Relaxed crystal structures

LaSiO (P-3m1), relaxed in r2SCAN:
{"group": "P-3m1", "cell": {"a": 3.878, "c": 9.273}, "sites": [["La", "2d", "1/3", "2/3", 0.3237], ["O", "2d", "1/3", "2/3", 0.5912], ["Si", "2d", "1/3", "2/3", 0.9513]]}

LaSiO (R-3m), relaxed in r2SCAN:
{"group": "R-3m", "cell": {"a": 3.968, "c": 26.706}, "sites": [["La", "6c", 0, 0, 0.2251], ["O", "6c", 0, 0, 0.1318], ["Si", "6c", 0, 0, 0.3509]]}

LaSiO (Cmcm), relaxed in r2SCAN:
{"group": "Cmcm", "cell": {"a": 4.201, "b": 14.621, "c": 3.991}, "sites": [["La", "4c", 0, 0.3328, 0.25], ["O", "4c", 0, 0.7527, 0.25], ["Si", "4c", 0, 0.0403, 0.25]]}

BaLaO2 (R-3m), relaxed in r2SCAN:
{"group": "R-3m", "cell": {"a": 3.743, "c": 18.738}, "sites": [["La", "3a", 0, 0, 0], ["Ba", "3b", 0, 0, 0.5], ["O", "6c", 0, 0, 0.2651]]}

LaAsO (Cmcm), relaxed in r2SCAN:
{"group": "Cmcm", "cell": {"a": 4.171, "b": 13.96, "c": 4.173}, "sites": [["La", "4c", 0, 0.3352, 0.25], ["O", "4c", 0, 0.7541, 0.25], ["As", "4c", 0, 0.0454, 0.25]]}

LaAsO (Cmcm), relaxed in LDA:
{"group": "Cmcm", "cell": {"a": 4.1, "b": 13.506, "c": 4.105}, "sites": [["La", "4c", 0, 0.337, 0.25], ["O", "4c", 0, 0.7538, 0.25], ["As", "4c", 0, 0.0475, 0.25]]}

LaSbO (P21/m), relaxed in r2SCAN:
{"group": "P2_1/m", "cell": {"a": 4.263, "b": 4.229, "c": 7.94, "beta": 92.19}, "sites": [["La", "2e", 0.2595, 0.25, 0.143], ["O", "2e", 0.7495, 0.25, 0.001], ["Sb", "2e", 0.2214, 0.25, 0.5552]]}

LaPtO (Cmcm), relaxed in LDA:
{"group": "Cmcm", "cell": {"a": 4.032, "b": 12.355, "c": 4.487}, "sites": [["La", "4c", 0, 0.3394, 0.25], ["O", "4c", 0, 0.7429, 0.25], ["Pt", "4c", 0, 0.0344, 0.25]]}

LaOTe (P4/nmm), relaxed in LDA:
{"group": "P4/nmm", "origin": 2, "cell": {"a": 4.172, "c": 7.543}, "sites": [["La", "2c", 0.25, 0.25, 0.1497], ["O", "2a", 0.75, 0.25, 0], ["Te", "2c", 0.25, 0.25, 0.5901]]}

LaAsO (C2/m), relaxed in r2SCAN:
{"group": "C2/m", "cell": {"a": 7.53, "b": 4.039, "c": 9.264, "beta": 115.93}, "sites": [["La", "4i", 0.4299, 0, 0.1781], ["O", "4i", 0.7211, 0, 0.1075], ["As", "4i", 0.2613, 0, 0.434]]}

LaSiO (R-3m), relaxed in LDA:
{"group": "R-3m", "cell": {"a": 3.929, "c": 24.999}, "sites": [["La", "6c", 0, 0, 0.1061], ["O", "6c", 0, 0, 0.2011], ["Si", "6c", 0, 0, 0.3501]]}

LaAsO (I41/amd), relaxed in r2SCAN:
{"group": "I4_1/amd", "origin": 1, "cell": {"a": 4.179, "c": 27.878}, "sites": [["La", "8e", 0, 0, 0.2075], ["As", "8e", 0, 0, 0.3527], ["O", "4a", 0, 0, 0], ["O", "4b", 0, 0, 0.5]]}

LaAsO (Cmcm), relaxed in PBEsol:
{"group": "Cmcm", "cell": {"a": 4.129, "b": 13.652, "c": 4.144}, "sites": [["La", "4c", 0, 0.3364, 0.25], ["O", "4c", 0, 0.7538, 0.25], ["As", "4c", 0, 0.047, 0.25]]}
